Relaxed surfaces of Nb4Te3Br5 (P1)

Miller indices refer to the conventional cell with roughly a = 7.0 Å, b = 7.2 Å, c = 8.3 Å, alpha = 59.2°, beta = 77.7°, gamma = 60.5°. A slab's termination, or an adsorbate's site, needn't be the most stable one. Unless it was free, the lattice is the bulk crystal's, which may come from another functional.

A (001) slab (10 Br, 8 Nb and 6 Te atoms), relaxed in r2SCAN+D4 with the first 8 atoms held:
24
Lattice="7.0571 0 0 3.5284 6.3224 0 0 0 26.1776" pbc="T T F"
Br 2.649 1.497 10.932
Br 6.148 1.496 10.928
Br 4.397 4.687 11.4
Te 7.929 4.651 11.64
Te 0.855 1.423 14.538
Te 4.392 1.429 14.542
Br 6.148 4.578 15.219
Br 2.626 4.58 15.275
Te 2.629 3.626 7.391
Te 6.168 3.629 7.391
Br 0.87 0.457 8.125
Br 4.398 0.457 8.061
Nb 4.399 2.991 9.403
Nb 7.927 2.976 9.441
Nb 6.227 5.296 9.567
Nb 9.627 5.296 9.565
Nb 2.622 0.792 16.552
Nb 6.153 0.775 16.592
Nb 4.457 3.094 16.718
Nb 7.845 3.094 16.713
Br 4.405 5.619 18.095
Br 7.898 5.618 18.09
Br 2.622 2.496 18.534
Te 6.152 2.447 18.793
